Relaxed structures: P6/mmm LaCu2(0001) on Pm-3m LuPd(111)

4 cells of LaCu2(0001) on 3 of LuPd(111), with [2-1-10] along [1-21]; the film is strained by −2.9% and −2.9% in the plane and +4.8% along its normal. The learned potential PET-MAD placed the film on the substrate, for up to three pairs of terminations. DFT then relaxed up to 6 Å on each side of the interface, with the rest of the substrate held and the rest of the film rigid, and the same atoms of each slab alone.

The interface (24 Cu, 12 La, 18 Lu and 18 Pd atoms), relaxed in r2SCAN+rVV10:
72
Lattice="0 8.3172 0 -7.2029 -4.1586 0 0 0 35.84" pbc="T T F"
Lu -4.816 -0.003 7
Lu -0.013 -0.003 7
Lu -2.414 4.155 7
Pd -2.412 -1.39 8.02
Pd -4.813 2.768 8.02
Pd -0.011 2.768 8.02
Lu -4.811 -2.776 8.957
Lu -2.41 1.383 8.957
Lu -0.009 5.542 8.957
Pd -4.809 -0.001 9.788
Pd -0.007 -0.001 9.788
Pd -2.408 4.157 9.788
Lu -2.403 -1.387 10.913
Lu -4.804 2.772 10.913
Lu -0.002 2.772 10.913
Pd -4.804 -2.773 11.865
Pd -2.403 1.386 11.865
Pd -0.002 5.545 11.865
Lu -7.201 -4.158 12.84
Lu -4.804 0.001 12.794
Lu -2.401 4.157 12.84
Pd -7.18 -1.386 13.87
Pd -2.416 -1.377 13.875
Pd -4.79 2.754 13.87
Lu -2.334 1.422 14.77
Lu -4.798 5.471 14.771
Lu -0.053 5.577 14.764
Pd -4.808 0.005 15.473
Pd -0.008 0.007 15.77
Pd -2.409 4.164 15.77
Lu -7.007 -1.283 16.878
Lu -2.596 -1.271 16.88
Lu -4.792 2.554 16.877
Pd -0.332 5.74 17.445
Pd -2.06 1.587 17.454
Pd -4.802 5.153 17.456
Cu -0.006 0.008 18.434
Cu -2.407 4.166 18.434
Cu -6.066 -2.125 19.363
Cu -2.36 -0.017 19.367
Cu -6.013 2.146 19.37
Cu -3.59 2.163 19.362
Cu -0.059 4.141 19.371
Cu -3.562 6.217 19.368
La -4.823 0.018 21.167
La -1.2 2.084 21.189
La -4.8 4.163 21.188
La -1.203 6.246 21.185
Cu -2.391 0.01 23.149
Cu -3.599 6.234 23.149
Cu -5.998 -2.07 23.157
Cu -5.998 2.093 23.154
Cu -3.602 2.08 23.158
Cu -7.202 4.158 23.174
Cu -2.395 4.168 23.174
Cu -0.005 4.158 23.154
La -4.795 0.003 25.145
La -1.194 2.082 25.145
La -4.795 4.162 25.145
La -1.194 6.241 25.145
Cu -5.987 -2.075 27.203
Cu -7.189 0.004 27.205
Cu -2.386 0.004 27.203
Cu -5.987 2.083 27.203
Cu -3.587 2.083 27.205
Cu -7.189 4.163 27.205
Cu -2.386 4.163 27.203
Cu -3.587 6.242 27.205
La -4.789 0 28.937
La -1.187 2.079 28.937
La -4.789 4.159 28.937
La -1.187 6.238 28.937

The strained slab of P6/mmm LaCu2(0001) alone (24 Cu and 12 La atoms), relaxed in r2SCAN+rVV10:
36
Lattice="0 8.3172 0 -7.2029 -4.1586 0 0 0 23.04" pbc="T T F"
Cu -5.985 -2.082 6.676
Cu -7.18 0.006 6.676
Cu -2.383 -0.003 6.676
Cu -5.984 2.076 6.676
Cu -3.578 2.085 6.675
Cu -7.18 4.164 6.675
Cu -2.383 4.155 6.676
Cu -3.579 6.244 6.675
La -4.781 0 8.548
La -1.18 2.08 8.547
La -4.782 4.159 8.547
La -1.18 6.239 8.547
Cu -5.975 -2.071 10.571
Cu -7.185 -0.008 10.57
Cu -2.374 0.009 10.571
Cu -5.975 2.088 10.571
Cu -3.584 2.071 10.571
Cu -7.185 4.151 10.57
Cu -2.374 4.168 10.571
Cu -3.584 6.23 10.571
La -4.778 -0.001 12.554
La -1.176 2.078 12.554
La -4.778 4.157 12.554
La -1.176 6.237 12.554
Cu -5.969 -2.079 14.613
Cu -7.171 0 14.615
Cu -2.368 0 14.613
Cu -5.969 2.079 14.613
Cu -3.569 2.079 14.615
Cu -7.171 4.159 14.615
Cu -2.368 4.159 14.613
Cu -3.569 6.238 14.615
La -4.771 -0.004 16.347
La -1.169 2.075 16.347
La -4.771 4.155 16.347
La -1.169 6.234 16.347

The interface (24 Cu, 12 La, 18 Lu and 18 Pd atoms), relaxed in r2SCAN+rVV10:
72
Lattice="0 8.3172 0 -7.2029 -4.1586 0 0 0 35.84" pbc="T T F"
Pd -2.409 -1.391 7.077
Pd -4.81 2.767 7.077
Pd -0.008 2.767 7.077
Lu -4.81 -2.776 7.619
Lu -2.409 1.383 7.619
Lu -0.008 5.541 7.619
Pd -4.811 -0.001 8.733
Pd -0.009 -0.001 8.733
Pd -2.41 4.157 8.733
Lu -2.409 -1.387 9.716
Lu -4.81 2.772 9.716
Lu -0.008 2.772 9.716
Pd -4.81 -2.773 10.555
Pd -2.409 1.385 10.555
Pd -0.008 5.544 10.555
Lu -4.806 0 11.623
Lu -0.003 0 11.623
Lu -2.404 4.159 11.623
Pd -2.389 -1.375 12.632
Pd -4.789 2.788 12.619
Pd -0.024 2.763 12.712
Lu -2.396 1.38 13.39
Lu -4.807 -2.743 13.581
Lu -7.193 1.359 13.588
Pd -7.109 4.108 14.489
Pd -2.401 4.24 14.496
Pd -4.946 -0.094 14.613
Lu -2.341 -1.038 15.504
Lu -4.486 2.637 15.46
Lu -0.531 2.449 15.907
Pd -5.217 -2.761 16.258
Pd -0.228 5.195 16.272
Pd -2.648 1.275 17.243
Lu -5.08 -0.138 17.525
Lu -2.928 4.952 17.529
Lu -6.707 3.305 17.554
Cu -2.032 -0.926 18.621
Cu -4.222 2.855 18.686
Cu -5.309 -3.032 18.939
Cu -0.556 1.116 18.86
Cu -1.683 3.134 18.898
Cu -0.518 5.264 18.952
Cu -4.116 -1.1 19.849
Cu -5.447 1.131 19.887
La -2.805 1.171 21.037
La -6.72 -1.144 21.096
La -2.889 5.049 21.143
La -6.662 3.309 21.152
Cu -4.155 -1.013 22.787
Cu -5.363 1.062 22.763
Cu -5.342 -3.084 23.131
Cu -1.783 -1.026 23.061
Cu -4.182 3.116 23.112
Cu -0.542 5.229 23.074
Cu -0.561 1.057 23.215
Cu -1.768 3.142 23.21
La -6.56 -1.016 25.054
La -2.959 1.063 25.054
La -6.56 3.143 25.054
La -2.959 5.222 25.054
Cu -4.15 -1.015 27.113
Cu -5.352 1.064 27.115
Cu -0.549 1.065 27.113
Cu -4.15 3.144 27.113
Cu -1.751 3.144 27.115
Cu -5.352 5.223 27.115
Cu -0.549 5.223 27.113
Cu -1.751 7.302 27.115
La -6.553 -1.019 28.846
La -2.952 1.061 28.846
La -6.553 3.14 28.846
La -2.952 5.219 28.846

The interface (24 Cu, 12 La, 18 Lu and 18 Pd atoms), relaxed in r2SCAN+rVV10:
72
Lattice="0 8.3172 0 -7.2029 -4.1586 0 0 0 35.84" pbc="T T F"
Lu -4.816 -0.003 6.767
Lu -0.013 -0.003 6.767
Lu -2.414 4.155 6.767
Pd -2.412 -1.39 7.787
Pd -4.813 2.768 7.787
Pd -0.011 2.768 7.787
Lu -4.811 -2.776 8.724
Lu -2.41 1.383 8.724
Lu -0.009 5.542 8.724
Pd -4.809 -0.001 9.555
Pd -0.007 -0.001 9.555
Pd -2.408 4.157 9.555
Lu -2.403 -1.387 10.68
Lu -4.804 2.772 10.68
Lu -0.002 2.772 10.68
Pd -4.804 -2.773 11.632
Pd -2.403 1.386 11.632
Pd -0.002 5.545 11.632
Lu -4.791 0.002 12.63
Lu -7.2 4.146 12.63
Lu -2.407 4.161 12.63
Pd 0 2.772 13.486
Pd -4.801 2.768 13.668
Pd -2.398 6.932 13.669
Lu -7.199 1.422 14.526
Lu -2.429 1.363 14.525
Lu -4.764 5.521 14.515
Pd -4.768 0.013 15.585
Pd -7.198 4.12 15.586
Pd -2.43 4.175 15.594
Lu -7.202 -1.388 16.224
Lu -4.788 2.763 16.555
Lu -2.389 6.925 16.556
Pd -4.982 -2.671 17.238
Pd -7.177 1.15 17.265
Pd -2.181 1.482 17.265
La -3.858 0.548 19.305
La -7.199 3.086 19.297
La -3.372 4.726 19.34
La -0.03 2.802 19.462
Cu -2.407 -1.364 21.217
Cu -4.817 2.782 21.218
Cu -5.989 -3.443 21.3
Cu -4.805 -1.393 21.303
Cu -6.031 0.709 21.325
Cu -1.219 0.726 21.323
Cu -2.416 2.758 21.329
Cu -1.186 4.888 21.328
La -3.627 0.689 23.28
La -0.012 2.791 23.332
La -3.602 4.863 23.269
La 0 6.972 23.278
Cu -6.004 -3.448 25.304
Cu -4.803 -1.369 25.306
Cu -2.403 -1.369 25.304
Cu -6.004 0.711 25.304
Cu -1.201 0.71 25.306
Cu -4.803 2.789 25.306
Cu -2.403 2.79 25.304
Cu -1.201 4.869 25.306
La -7.197 -1.367 27.311
La -3.595 0.713 27.311
La -7.197 2.792 27.311
La -3.595 4.871 27.311
Cu -5.997 -3.444 29.184
Cu -4.796 -1.364 29.182
Cu -2.396 -1.364 29.184
Cu -5.997 0.715 29.184
Cu -1.194 0.715 29.182
Cu -4.796 2.795 29.182
Cu -2.396 2.794 29.184
Cu -1.194 4.874 29.182

The strained slab of P6/mmm LaCu2(0001) alone (24 Cu and 12 La atoms), relaxed in r2SCAN+rVV10:
36
Lattice="0 8.3172 0 -7.2029 -4.1586 0 0 0 23.04" pbc="T T F"
La -7.194 -1.382 6.714
La -3.592 0.698 6.714
La -7.194 2.777 6.715
La -3.592 4.857 6.715
Cu -4.791 -1.377 8.461
Cu -5.995 0.696 8.462
Cu -1.189 0.703 8.46
Cu -4.79 2.782 8.461
Cu -2.393 2.775 8.462
Cu -5.995 4.854 8.462
Cu -1.189 4.861 8.461
Cu -2.393 6.934 8.462
La -7.194 -1.38 10.452
La -3.593 0.7 10.452
La -7.194 2.779 10.453
La -3.592 4.859 10.453
Cu -5.99 -3.453 12.461
Cu -4.789 -1.375 12.463
Cu -2.389 -1.374 12.461
Cu -5.99 0.705 12.461
Cu -1.188 0.705 12.463
Cu -4.789 2.784 12.463
Cu -2.389 2.785 12.461
Cu -1.188 4.863 12.463
La -7.183 -1.372 14.469
La -3.581 0.707 14.469
La -7.183 2.787 14.469
La -3.581 4.866 14.469
Cu -5.984 -3.449 16.341
Cu -4.782 -1.369 16.339
Cu -2.382 -1.37 16.341
Cu -5.984 0.71 16.341
Cu -1.181 0.71 16.339
Cu -4.782 2.789 16.339
Cu -2.382 2.789 16.341
Cu -1.181 4.868 16.339
